Relaxed structures from a DFT study of interstitial H near the interface of SiO2 on the polar faces of GaN

They can include metastable forms and reference structures, such as a clean host or a free molecule. Learned potentials proposed many of the starting structures, and made any amorphous part.

A periodic cell (Ga79H7N75O73Si33, charge -1), relaxed in r2SCAN:
267
Lattice="11.4786 0 0 -0.4415 11.4701 0 0.483 -0.349 25.1699" pbc="T T T"
N 2.326 8.859 0.439
N 8.429 7.235 0.514
N 4.531 11.178 0.517
N 5.37 7.92 0.632
N 9.361 4.187 0.706
N 3.196 5.739 0.713
N 0.104 6.498 0.728
N 1.874 0.48 0.843
N 6.248 4.857 0.753
N 10.734 9.573 0.826
N 7.81 10.399 0.776
N 10.318 1.208 0.901
N 7.177 1.869 0.928
N 0.997 3.484 0.855
N 4.098 2.746 0.973
Ga 10.219 7.755 1.247
Ga 4.18 9.382 1.242
Ga 3.708 0.902 1.325
Ga 8.001 5.463 1.261
Ga 1.879 7.09 1.263
Ga 1.055 10.093 1.313
Ga 6.725 -0.002 1.417
Ga 8.949 2.421 1.432
Ga 2.748 4.01 1.441
Ga 11.104 4.752 1.36
Ga 4.985 6.177 1.358
Ga 7.078 8.669 1.365
Ga 0.557 1.718 1.5
Ga 5.885 3.158 1.529
Ga 9.479 10.903 1.485
H 5.854 9.809 1.952
N 10.25 7.778 3.249
N 3.676 0.892 3.326
N 11.139 4.725 3.325
N 8.057 5.493 3.263
N 4.98 6.261 3.312
N 1.887 7.045 3.256
N 7.216 8.512 3.341
N 4.041 9.308 3.277
N 1.009 10.076 3.285
N 6.756 0.156 3.408
N 0.578 1.682 3.426
N 8.95 2.442 3.395
N 5.862 3.199 3.449
N 2.759 3.983 3.378
N 9.41 10.85 3.418
Ga 3.212 5.779 3.945
Ga 0.114 6.525 3.897
Ga 8.515 7.25 3.949
Ga 5.409 8.062 3.921
Ga 2.321 8.813 3.946
Ga 10.731 9.544 3.941
Ga 1.911 0.378 3.958
Ga 10.28 1.171 4.021
Ga 7.189 1.916 4.024
Ga 4.08 2.679 3.996
Ga 0.992 3.478 3.996
Ga 9.369 4.24 3.958
Ga 6.309 5.006 3.974
Ga 7.624 10.315 3.978
Ga 4.543 11.075 3.962
N 1.891 0.379 5.923
N 0.992 3.461 5.935
N 9.368 4.241 5.921
N 6.3 5.003 5.934
N 3.224 5.762 5.901
N 0.123 6.518 5.883
N 8.509 7.266 5.925
N 5.42 8.047 5.911
N 2.334 8.823 5.918
N 10.741 9.555 5.907
N 7.634 10.321 5.946
N 4.538 11.089 5.942
N 10.282 1.161 5.978
N 7.172 1.924 5.97
N 4.072 2.691 5.957
Ga 8.938 2.451 6.543
Ga 11.142 4.73 6.529
Ga 1.9 7.032 6.509
Ga 10.27 7.787 6.54
Ga 9.41 10.816 6.547
Ga 6.751 0.129 6.565
Ga 3.647 0.891 6.555
Ga 0.591 1.669 6.562
Ga 5.853 3.219 6.557
Ga 2.747 3.993 6.552
Ga 8.05 5.503 6.595
Ga 4.98 6.271 6.571
Ga 7.186 8.541 6.567
Ga 4.104 9.307 6.57
Ga 1.007 10.08 6.576
N 1.927 7.036 8.443
N 6.762 0.132 8.535
N 3.639 0.896 8.516
N 0.604 1.662 8.528
N 8.922 2.447 8.477
N 5.84 3.223 8.512
N 2.716 4.004 8.501
N 11.138 4.709 8.482
N 4.986 6.264 8.544
N 10.263 7.792 8.503
N 7.196 8.548 8.545
N 9.433 10.804 8.506
N 8.03 5.499 8.568
N 4.124 9.307 8.558
N 1.012 10.086 8.562
Ga 10.267 1.166 9.02
Ga 0.158 6.513 9.004
Ga 7.162 1.941 9.131
Ga 4.046 2.722 9.065
Ga 9.371 4.213 9.134
Ga 2.331 8.788 9.142
Ga 4.543 11.124 9.124
Ga 1.904 0.39 9.227
Ga 0.975 3.454 9.182
Ga 6.262 4.977 9.242
Ga 3.213 5.765 9.181
Ga 8.51 7.276 9.2
Ga 5.458 8.02 9.205
Ga 10.744 9.537 9.21
Ga 7.671 10.333 9.168
N 10.232 1.177 10.902
N 0.224 6.514 10.873
N 3.985 2.753 10.953
N 7.125 1.949 11.086
N 9.356 4.198 11.078
N 3.225 5.758 11.109
N 2.37 8.791 11.097
N 7.739 10.359 11.123
N 4.533 11.144 11.116
N 0.9 3.424 11.213
N 8.509 7.262 11.186
N 5.484 8.043 11.236
N 1.927 0.399 11.293
N 6.215 4.948 11.261
N 10.79 9.48 11.257
Ga 4.126 9.332 11.478
Ga 11.105 4.834 11.606
Ga 6.798 0.152 11.702
Ga 3.745 1.039 11.737
Ga 0.435 1.569 11.703
Ga 8.92 2.408 11.671
Ga 5.719 3.112 11.726
Ga 10.349 7.59 11.669
Ga 9.536 10.899 11.683
Ga 2.717 3.992 11.797
Ga 8.016 5.441 11.773
Ga 1.893 6.992 11.791
Ga 7.27 8.611 11.891
Ga 1.094 10.026 11.921
Ga 4.914 6.26 11.961
O 10.637 6.028 13.064
O 10.957 0.314 13.196
O 4.886 2.041 13.212
H 2.725 3.931 13.322
H 1.682 6.928 13.3
O 6.651 -0.158 13.448
O 8.941 1.989 13.439
O 8.182 5.299 13.566
O 7.404 8.936 13.688
O 1.466 9.763 13.67
O 4.809 6.363 13.791
Si 9.605 5.572 14.246
Si 9.824 0.922 14.259
Si 7.074 10.356 14.407
Si 4.964 2.423 14.811
O 8.497 11.118 14.762
O 6.064 3.636 14.875
O 3.182 8.082 14.905
Si 2.39 9.493 14.946
O 10.134 4.244 14.976
O 3.543 10.649 14.962
Si 3.94 6.669 15.118
O 3.514 2.913 15.334
O 2.818 5.489 15.319
O 9.628 6.825 15.273
O 10.586 1.674 15.473
O 5.436 1.2 15.748
O 0.982 3.501 15.683
O 6.099 10.235 15.712
Si 10.895 3.2 15.941
Si 2.495 4.024 15.927
O 7.375 5.84 16.032
Si 4.737 11.08 15.98
Si 6.784 4.312 16.164
O 1.539 9.547 16.307
Si 8.525 6.945 16.437
O 4.792 6.778 16.536
O 8.191 8.524 16.647
O 7.911 3.291 16.703
O 10.503 9.878 16.853
O 5.631 4.438 17.303
O 10.356 3.344 17.48
O 2.634 4.111 17.511
Si 0.495 9.592 17.512
Si 9.021 9.654 17.482
O 4.23 10.798 17.487
O 8.107 10.978 17.672
Si 5.277 5.93 17.856
O 9.123 6.471 17.863
Si 8.823 3.2 18.051
O 0.51 8.172 18.312
O 0.924 10.801 18.521
O 6.609 6.431 18.683
O 8.57 1.817 18.828
Si 2.747 4.866 18.917
O 4.068 5.815 18.916
Si 4.87 -0.18 19.02
Si 8.006 0.311 18.991
O 9.365 9.192 19
O 6.415 0.272 19.135
O 8.36 4.364 19.088
Si 8.145 5.975 19.064
O 1.457 5.804 19.182
O 3.985 1.161 19.259
Si 0.989 7.298 19.599
O 2.893 3.656 19.953
O 4.015 10.047 19.997
Si 1.196 -0.14 20.055
O 2.274 8.04 20.232
O 1.652 1.397 20.283
Si 3.131 2.099 20.285
O 8.143 11.067 20.331
Si 9.433 10.1 20.353
O 10.687 11.112 20.446
O 8.609 6.625 20.455
O 11.237 7.114 20.655
Si 2.868 9.371 20.946
O 1.666 10.449 21.047
Si 9.779 7.356 21.315
O 9.509 8.947 21.462
O 3.987 2.203 21.642
O 5.317 0.028 22.317
O 3.25 8.926 22.458
Si 4.832 1.474 22.799
O 9.66 6.753 22.832
O 5.711 8.942 23.416
O 4.905 4.431 23.538
O 11.05 4.6 23.549
O 1.145 7.646 23.506
O 6.064 2.219 23.551
O 9.788 2.232 23.61
O 8.354 4.394 23.619
O 2.305 5.014 23.559
O 6.979 6.56 23.608
O 7.794 -0.262 23.734
O 1.121 1.19 23.713
O 4.251 6.875 23.729
O 9.935 10.67 23.734
Si 2.316 8.698 23.795
O 8.323 8.653 23.778
Ga 5.601 10.695 23.762
O 3.676 1.084 23.93
Ga 0.757 5.903 23.941
Si 8.515 7.075 23.949
O 1.675 10.205 23.865
Ga 6.604 3.98 23.978
Ga 10.86 0.896 24.097
Si 9.782 3.768 24.051
Si 3.756 5.362 24.086
Si 5.711 7.52 24.056
Si 8.477 10.187 24.197
Si 2.313 0.288 24.252
H 1.495 3.082 25.001
H 11.157 9.343 24.979
H 7.623 1.475 25.072
H 4.656 2.425 25.127

A periodic cell (Ga79H7N75O73Si33, net moment 1 μB), relaxed in r2SCAN:
267
Lattice="11.4786 0 0 -0.4415 11.4701 0 0.483 -0.349 25.1699" pbc="T T T"
N 2.272 8.879 0.387
N 8.463 7.203 0.506
N 4.587 11.106 0.6
N 9.375 4.188 0.702
N 6.24 4.886 0.739
N 3.217 5.702 0.679
N 0.127 6.488 0.713
N 5.438 8.023 0.657
N 1.879 0.465 0.84
N 1 3.47 0.848
N 10.698 9.568 0.826
N 7.718 10.362 0.842
N 10.306 1.193 0.907
N 7.19 1.928 0.897
N 4.107 2.715 0.965
Ga 4.061 9.333 1.2
Ga 3.711 0.876 1.347
Ga 8.006 5.437 1.265
Ga 1.899 7.07 1.251
Ga 10.255 7.737 1.253
Ga 7.205 8.554 1.32
Ga 1.017 10.096 1.312
Ga 6.749 0.114 1.383
Ga 8.97 2.436 1.437
Ga 2.757 3.987 1.428
Ga 11.119 4.748 1.359
Ga 4.984 6.213 1.357
Ga 0.555 1.706 1.501
Ga 5.873 3.191 1.522
Ga 9.447 10.895 1.497
H 3.526 7.655 2.083
N 10.239 7.776 3.244
N 4.089 9.339 3.245
N 6.747 0.125 3.345
N 3.669 0.894 3.33
N 11.135 4.721 3.318
N 8.051 5.496 3.256
N 4.982 6.253 3.314
N 1.867 7.04 3.279
N 7.182 8.539 3.276
N 1.015 10.07 3.277
N 0.576 1.678 3.421
N 8.944 2.438 3.39
N 5.861 3.192 3.437
N 2.758 3.979 3.364
N 9.411 10.846 3.42
Ga 0.091 6.516 3.915
Ga 8.495 7.262 3.936
Ga 5.41 8.052 3.929
Ga 2.336 8.82 3.945
Ga 10.734 9.539 3.947
Ga 1.905 0.377 3.966
Ga 10.281 1.171 4.027
Ga 7.184 1.903 4.011
Ga 4.075 2.682 4
Ga 0.991 3.475 3.997
Ga 9.365 4.239 3.963
Ga 6.31 4.995 3.982
Ga 3.207 5.767 3.955
Ga 7.628 10.316 3.972
Ga 4.542 11.1 3.971
N 1.888 0.377 5.921
N 7.167 1.912 5.948
N 0.99 3.459 5.929
N 9.363 4.241 5.916
N 6.298 4.999 5.93
N 3.222 5.758 5.9
N 0.115 6.517 5.886
N 8.497 7.274 5.902
N 5.419 8.047 5.9
N 2.342 8.826 5.903
N 10.741 9.553 5.902
N 7.628 10.32 5.929
N 4.54 11.091 5.933
N 10.279 1.16 5.973
N 4.07 2.69 5.953
Ga 8.932 2.449 6.542
Ga 11.139 4.725 6.537
Ga 1.898 7.033 6.507
Ga 10.261 7.788 6.542
Ga 9.408 10.815 6.548
Ga 6.751 0.126 6.575
Ga 3.643 0.891 6.562
Ga 0.588 1.669 6.569
Ga 5.851 3.212 6.558
Ga 2.743 3.99 6.561
Ga 8.047 5.505 6.595
Ga 4.978 6.268 6.576
Ga 7.181 8.543 6.575
Ga 4.107 9.309 6.576
Ga 1.007 10.078 6.581
N 1.924 7.037 8.436
N 6.76 0.13 8.532
N 3.638 0.894 8.514
N 0.602 1.66 8.526
N 8.916 2.446 8.469
N 5.839 3.22 8.506
N 2.713 4.002 8.502
N 11.136 4.706 8.48
N 4.984 6.265 8.54
N 10.257 7.791 8.496
N 7.192 8.549 8.541
N 9.429 10.803 8.499
N 8.028 5.501 8.56
N 4.122 9.308 8.551
N 1.01 10.084 8.559
Ga 10.263 1.165 9.021
Ga 0.154 6.513 9.004
Ga 7.159 1.94 9.137
Ga 4.045 2.721 9.07
Ga 9.367 4.212 9.135
Ga 2.33 8.787 9.146
Ga 4.54 11.124 9.133
Ga 1.902 0.389 9.234
Ga 0.971 3.451 9.192
Ga 6.259 4.976 9.243
Ga 3.209 5.765 9.183
Ga 8.506 7.276 9.204
Ga 5.455 8.02 9.212
Ga 10.741 9.535 9.213
Ga 7.669 10.332 9.174
N 10.228 1.176 10.899
N 0.222 6.514 10.869
N 3.983 2.752 10.954
N 7.121 1.948 11.086
N 9.352 4.198 11.074
N 3.222 5.758 11.106
N 2.369 8.791 11.096
N 7.737 10.359 11.123
N 4.531 11.143 11.117
N 0.897 3.422 11.216
N 8.505 7.262 11.182
N 5.481 8.043 11.234
N 1.925 0.4 11.29
N 6.212 4.947 11.256
N 10.787 9.479 11.255
Ga 4.124 9.332 11.49
Ga 11.102 4.835 11.608
Ga 6.796 0.152 11.708
Ga 3.744 1.04 11.747
Ga 0.429 1.566 11.713
Ga 8.918 2.408 11.672
Ga 5.716 3.112 11.732
Ga 10.346 7.587 11.675
Ga 9.534 10.9 11.686
Ga 2.714 3.992 11.8
Ga 8.013 5.441 11.773
Ga 1.89 6.992 11.792
Ga 7.268 8.61 11.895
Ga 1.093 10.027 11.921
Ga 4.911 6.259 11.962
O 10.629 6.036 13.058
O 10.963 0.324 13.191
O 4.882 2.037 13.211
H 2.727 3.933 13.324
H 1.676 6.928 13.3
O 8.938 1.986 13.437
O 6.65 -0.164 13.45
O 8.178 5.302 13.564
O 7.405 8.932 13.688
O 1.473 9.769 13.666
O 4.809 6.359 13.788
Si 9.602 5.574 14.245
Si 9.826 0.924 14.259
Si 7.077 10.353 14.409
Si 4.964 2.422 14.814
O 8.505 11.114 14.752
O 6.065 3.633 14.87
O 3.182 8.08 14.894
Si 2.396 9.494 14.942
O 10.136 4.243 14.965
O 3.553 10.646 14.959
Si 3.941 6.669 15.117
O 3.514 2.912 15.334
O 2.822 5.488 15.324
O 9.628 6.827 15.273
O 10.586 1.676 15.472
O 5.438 1.199 15.748
O 0.983 3.504 15.677
O 6.107 10.237 15.718
Si 10.896 3.204 15.936
Si 2.495 4.023 15.93
O 7.378 5.837 16.032
Si 4.743 11.079 15.98
Si 6.783 4.31 16.161
O 1.547 9.554 16.303
Si 8.525 6.943 16.437
O 4.797 6.786 16.531
O 7.908 3.289 16.703
O 8.19 8.521 16.653
O 10.507 9.866 16.847
O 5.626 4.44 17.296
O 10.356 3.352 17.474
O 2.624 4.105 17.516
Si 0.499 9.588 17.504
Si 9.028 9.649 17.483
O 4.233 10.799 17.488
O 8.119 10.975 17.675
Si 5.277 5.934 17.849
O 9.125 6.47 17.864
Si 8.825 3.201 18.047
O 0.526 8.165 18.301
O 0.914 10.796 18.521
O 6.608 6.43 18.68
O 8.58 1.818 18.827
Si 2.753 4.864 18.917
O 4.067 5.821 18.908
Si 4.883 -0.183 19.019
Si 8.016 0.314 18.988
O 9.381 9.193 19.005
O 6.426 0.272 19.137
O 8.359 4.363 19.088
Si 8.142 5.972 19.058
O 1.463 5.798 19.201
O 3.995 1.153 19.277
Si 0.997 7.297 19.591
O 2.92 3.657 19.959
O 4.038 10.04 20.002
Si 1.198 -0.136 20.05
O 2.274 8.044 20.238
O 1.645 1.406 20.271
Si 3.129 2.096 20.284
O 8.152 11.075 20.334
Si 9.437 10.101 20.355
O 8.604 6.624 20.453
O 10.7 11.1 20.476
O 11.238 7.131 20.644
Si 2.876 9.377 20.934
O 1.691 10.471 21.041
Si 9.778 7.363 21.294
O 9.487 8.949 21.474
O 3.957 2.182 21.667
O 5.351 0.031 22.326
O 3.237 8.939 22.465
Si 4.832 1.467 22.803
O 9.674 6.748 22.816
O 5.746 8.95 23.366
O 4.928 4.468 23.459
O 11.067 4.585 23.549
O 2.329 5.059 23.517
O 1.094 7.657 23.483
O 6.043 2.229 23.577
O 9.772 2.225 23.617
O 8.365 4.411 23.63
O 6.989 6.556 23.63
O 1.115 1.215 23.734
O 7.785 -0.254 23.801
O 4.292 6.902 23.795
O 8.334 8.631 23.831
Si 2.254 8.721 23.757
O 1.598 10.218 23.839
Ga 5.6 10.683 23.768
O 9.913 10.654 23.819
O 3.696 1.024 23.944
Ga 0.765 5.904 23.914
Si 8.54 7.044 23.933
Si 9.792 3.765 24.047
Ga 6.603 4.001 23.956
Ga 10.853 0.894 24.102
Si 3.782 5.373 24.055
Si 5.752 7.554 24.06
Si 2.299 0.286 24.248
Si 8.448 10.167 24.24
H 7.644 1.548 25.041
H 1.488 3.061 24.994
H 11.124 9.341 24.979
H 4.673 2.39 25.12

A periodic cell (Ga79H7N75O73Si33, charge +1), relaxed in HSE06:
267
Lattice="11.4786 0 0 -0.4415 11.4701 0 0.483 -0.349 25.1699" pbc="T T T"
N 2.246 8.858 0.282
Ga 4.075 9.423 0.351
N 8.459 7.23 0.491
N 4.621 11.218 0.555
N 9.385 4.194 0.701
N 6.249 4.887 0.739
N 3.227 5.754 0.702
N 0.122 6.497 0.701
N 5.42 7.981 0.659
N 1.906 0.462 0.828
N 10.722 9.574 0.843
N 7.719 10.361 0.838
N 10.319 1.193 0.915
N 7.208 1.929 0.912
N 1.017 3.478 0.854
N 4.111 2.734 0.963
Ga 1.886 7.07 1.241
Ga 8.017 5.442 1.261
Ga 10.264 7.746 1.263
Ga 7.188 8.554 1.338
Ga 1.043 10.102 1.313
Ga 6.771 0.122 1.42
Ga 3.718 0.905 1.374
Ga 2.768 4.011 1.439
Ga 11.13 4.752 1.36
Ga 4.995 6.204 1.387
Ga 0.572 1.709 1.501
Ga 8.991 2.445 1.451
Ga 5.883 3.194 1.533
Ga 9.461 10.898 1.51
H 4.222 9.316 2.5
N 1.917 7.067 3.23
N 10.266 7.782 3.244
N 3.696 0.894 3.343
N 11.16 4.733 3.315
N 8.069 5.505 3.251
N 5.001 6.263 3.324
N 7.201 8.54 3.286
N 1.051 10.071 3.271
N 6.765 0.126 3.362
N 0.6 1.679 3.418
N 8.968 2.447 3.396
N 5.879 3.193 3.441
N 2.778 3.992 3.368
N 9.426 10.85 3.425
N 4.14 9.319 3.507
Ga 0.135 6.527 3.907
Ga 8.528 7.263 3.947
Ga 1.925 0.382 3.983
Ga 10.303 1.177 4.037
Ga 7.212 1.915 4.026
Ga 4.092 2.696 4.017
Ga 1.01 3.48 4.002
Ga 9.389 4.252 3.97
Ga 6.332 4.995 3.992
Ga 3.227 5.781 3.961
Ga 5.485 8.001 4.028
Ga 2.321 8.806 3.994
Ga 10.755 9.547 3.953
Ga 7.65 10.317 3.998
Ga 4.576 11.147 4.054
N 1.909 0.381 5.928
N 1.009 3.464 5.928
N 9.384 4.25 5.915
N 6.318 5.002 5.934
N 3.241 5.769 5.902
N 0.145 6.525 5.874
N 8.521 7.279 5.905
N 2.357 8.828 5.93
N 10.764 9.559 5.901
N 7.647 10.322 5.942
N 10.3 1.165 5.975
N 7.189 1.917 5.954
N 4.088 2.697 5.96
N 5.454 8.038 5.96
N 4.562 11.105 5.982
Ga 8.955 2.457 6.55
Ga 11.161 4.734 6.54
Ga 1.916 7.033 6.533
Ga 10.288 7.791 6.547
Ga 6.781 0.136 6.606
Ga 3.656 0.905 6.591
Ga 0.607 1.676 6.579
Ga 5.871 3.217 6.572
Ga 2.759 3.998 6.569
Ga 8.068 5.51 6.606
Ga 4.997 6.257 6.609
Ga 7.217 8.546 6.611
Ga 4.128 9.311 6.608
Ga 1.023 10.086 6.604
Ga 9.431 10.821 6.56
N 6.781 0.136 8.547
N 3.651 0.902 8.528
N 0.619 1.667 8.529
N 8.934 2.453 8.471
N 5.856 3.226 8.512
N 2.728 4.009 8.504
N 11.152 4.714 8.478
N 1.939 7.04 8.451
N 10.276 7.795 8.495
N 9.448 10.807 8.503
N 8.044 5.507 8.563
N 4.999 6.264 8.558
N 7.215 8.554 8.561
N 4.14 9.312 8.569
N 1.027 10.091 8.568
Ga 10.281 1.171 9.026
Ga 0.168 6.516 9.018
Ga 7.178 1.949 9.147
Ga 4.06 2.73 9.079
Ga 9.385 4.219 9.141
Ga 4.558 11.132 9.144
Ga 1.916 0.396 9.249
Ga 0.985 3.458 9.199
Ga 3.223 5.767 9.199
Ga 8.528 7.278 9.217
Ga 5.475 8.02 9.227
Ga 2.344 8.792 9.16
Ga 10.758 9.539 9.224
Ga 7.691 10.34 9.19
Ga 6.277 4.979 9.261
N 10.243 1.181 10.899
N 0.229 6.518 10.88
N 3.996 2.76 10.957
N 7.134 1.956 11.088
N 9.365 4.204 11.075
N 3.233 5.763 11.116
N 2.385 8.798 11.101
N 7.753 10.368 11.13
N 4.543 11.15 11.118
N 0.903 3.428 11.215
N 8.52 7.267 11.188
N 5.493 8.05 11.237
N 1.938 0.407 11.294
N 6.225 4.954 11.266
N 10.798 9.483 11.254
Ga 4.138 9.34 11.486
Ga 11.11 4.842 11.619
Ga 6.809 0.16 11.709
Ga 3.758 1.048 11.748
Ga 0.441 1.572 11.713
Ga 8.932 2.413 11.671
Ga 5.728 3.117 11.735
Ga 10.357 7.592 11.687
Ga 9.55 10.907 11.69
Ga 2.722 3.996 11.799
Ga 8.029 5.447 11.783
Ga 1.901 6.998 11.796
Ga 7.28 8.618 11.896
Ga 1.103 10.032 11.923
Ga 4.92 6.267 11.974
O 10.628 6.041 13.068
O 10.965 0.333 13.187
O 4.887 2.044 13.206
H 2.725 3.922 13.326
H 1.671 6.934 13.307
O 6.646 -0.166 13.444
O 8.95 1.988 13.43
O 8.189 5.301 13.57
O 7.407 8.943 13.684
O 1.474 9.753 13.661
O 4.782 6.396 13.794
Si 9.828 0.927 14.256
Si 9.606 5.574 14.258
Si 7.076 10.359 14.402
O 8.501 11.12 14.74
Si 4.951 2.414 14.812
O 6.047 3.626 14.893
O 10.142 4.246 14.977
O 3.128 8.058 14.955
Si 2.376 9.486 14.95
O 3.553 10.614 14.953
Si 3.916 6.66 15.131
O 3.495 2.892 15.317
O 2.812 5.464 15.309
O 9.612 6.816 15.295
O 10.58 1.674 15.472
O 5.416 1.185 15.736
O 0.973 3.488 15.692
O 6.107 10.239 15.708
Si 10.886 3.195 15.945
Si 2.486 4.004 15.918
O 7.359 5.822 16.048
Si 4.737 11.066 15.966
Si 6.767 4.297 16.182
O 1.507 9.604 16.292
O 4.771 6.755 16.546
Si 8.503 6.927 16.451
O 7.896 3.282 16.719
O 8.16 8.5 16.671
O 10.456 9.866 16.827
O 5.62 4.422 17.322
O 10.341 3.332 17.482
O 2.639 4.092 17.5
Si 0.448 9.597 17.476
Si 8.99 9.641 17.48
O 4.23 10.794 17.478
O 8.075 10.958 17.685
Si 5.257 5.912 17.864
O 9.095 6.457 17.881
Si 8.813 3.188 18.057
O 0.49 8.163 18.251
O 0.838 10.798 18.511
O 6.583 6.406 18.708
O 8.56 1.804 18.835
Si 2.726 4.856 18.896
O 4.045 5.8 18.924
Si 4.857 -0.183 19.002
Si 7.982 0.309 18.989
O 9.37 9.202 19.001
O 8.352 4.345 19.106
O 1.428 5.789 19.148
Si 8.118 5.949 19.07
O 6.393 0.276 19.154
O 3.958 1.143 19.264
Si 0.962 7.287 19.527
O 2.852 3.649 19.944
Si 1.148 -0.143 20.036
O 4.005 10.039 19.988
O 2.248 8.027 20.166
O 1.615 1.387 20.275
Si 3.087 2.093 20.252
Si 9.406 10.105 20.346
O 8.112 11.062 20.336
O 8.586 6.607 20.467
O 10.659 11.11 20.495
O 11.216 7.141 20.602
Si 2.826 9.354 20.872
O 1.64 10.436 21.004
Si 9.768 7.369 21.264
O 9.455 8.948 21.463
O 3.927 2.203 21.633
O 5.343 0.053 22.258
O 3.159 8.889 22.415
Si 4.801 1.485 22.75
O 9.694 6.789 22.812
O 0.976 7.667 23.447
O 6.053 2.173 23.538
O 11.049 4.581 23.537
O 2.329 5.105 23.545
O 7.033 6.569 23.538
O 9.774 2.209 23.638
O 4.896 4.367 23.55
O 8.353 4.382 23.637
O 7.896 -0.239 23.721
O 4.378 6.836 23.713
Si 2.131 8.729 23.67
O 5.486 9.031 23.738
Ga 5.713 10.883 23.697
O 1.118 1.241 23.765
O 8.219 8.647 23.804
O 1.565 10.245 23.805
O 3.699 1.015 23.906
Ga 0.734 5.904 23.901
Si 8.568 7.074 23.92
O 9.967 10.609 23.872
Si 9.788 3.753 24.047
Ga 6.605 3.937 23.964
Ga 10.862 0.882 24.111
Si 3.79 5.357 24.076
Si 5.808 7.481 24.051
Si 2.301 0.299 24.24
Si 8.489 10.156 24.253
H 1.504 3.063 25.003
H 11.138 9.358 25
H 7.683 1.552 25.058
H 4.661 2.393 25.118
